Relaxed crystal structures

MnGa2Se4 (I-4), relaxed in PBE:
{"group": "I-4", "cell": {"a": 5.727, "c": 10.99}, "sites": [["Mn", "2a", 0, 0, 0], ["Ga", "2b", 0, 0, 0.5], ["Ga", "2c", 0, 0.5, 0.25], ["Se", "8g", 0.2644, 0.2486, 0.133]]}

Ag2MnSnSe4 (Pmn21), relaxed in PBE:
{"group": "Pmn2_1", "cell": {"a": 8.362, "b": 7.482, "c": 7.039}, "sites": [["Ag", "4b", 0.2521, 0.3239, 0], ["Mn", "2a", 0, 0.8402, -0.0188], ["Sn", "2a", 0, 0.1615, 0.4855], ["Se", "4b", 0.255, 0.3352, 0.3756], ["Se", "2a", 0, 0.1535, 0.8553], ["Se", "2a", 0, 0.8435, 0.3404]]}

Cs5MnSe4 (I-4), relaxed in PBE:
{"group": "I-4", "cell": {"a": 7.969, "c": 13.797}, "sites": [["Mn", "2a", 0, 0, 0], ["Cs", "2c", 0, 0.5, 0.25], ["Cs", "8g", 0.3627, -0.2331, 0.1224], ["Se", "8g", 0.175, 0.1711, 0.11]]}

Cs4BaMnSe4 (I-4), relaxed in PBE:
{"group": "I-4", "cell": {"a": 7.742, "c": 13.798}, "sites": [["Mn", "2a", 0, 0, 0], ["Ba", "2c", 0, 0.5, 0.25], ["Cs", "8g", 0.3633, -0.2274, 0.1207], ["Se", "8g", 0.1604, 0.2098, 0.1165]]}

Cs4SrMnSe4 (I222), relaxed in PBE:
{"group": "I222", "cell": {"a": 7.858, "b": 14.471, "c": 7.321}, "sites": [["Mn", "2a", 0, 0, 0], ["Sr", "2c", 0, 0, 0.5], ["Cs", "8k", 0.1522, 0.3514, 0.2591], ["Se", "8k", 0.1887, 0.1009, 0.2129]]}

Cs4PbMnSe4 (I222), relaxed in PBE:
{"group": "I222", "cell": {"a": 7.751, "b": 14.561, "c": 7.337}, "sites": [["Mn", "2a", 0, 0, 0], ["Pb", "2c", 0, 0, 0.5], ["Cs", "8k", 0.1609, 0.3527, 0.2525], ["Se", "8k", 0.1876, 0.1014, 0.2126]]}

Cs4PbMnSe4 (I-4), relaxed in PBE:
{"group": "I-4", "cell": {"a": 7.578, "c": 13.71}, "sites": [["Mn", "2a", 0, 0, 0], ["Pb", "2c", 0, 0.5, 0.25], ["Cs", "8g", 0.36, -0.2391, 0.124], ["Se", "8g", 0.1527, 0.2206, 0.1171]]}

Lu2MnSe4 (Fd-3m), relaxed in PBE:
{"group": "Fd-3m", "origin": 2, "cell": {"a": 11.444}, "sites": [["Mn", "8a", 0.125, 0.125, 0.125], ["Lu", "16d", 0.5, 0.5, 0.5], ["Se", "32e", 0.2539, 0.2539, 0.2539]]}
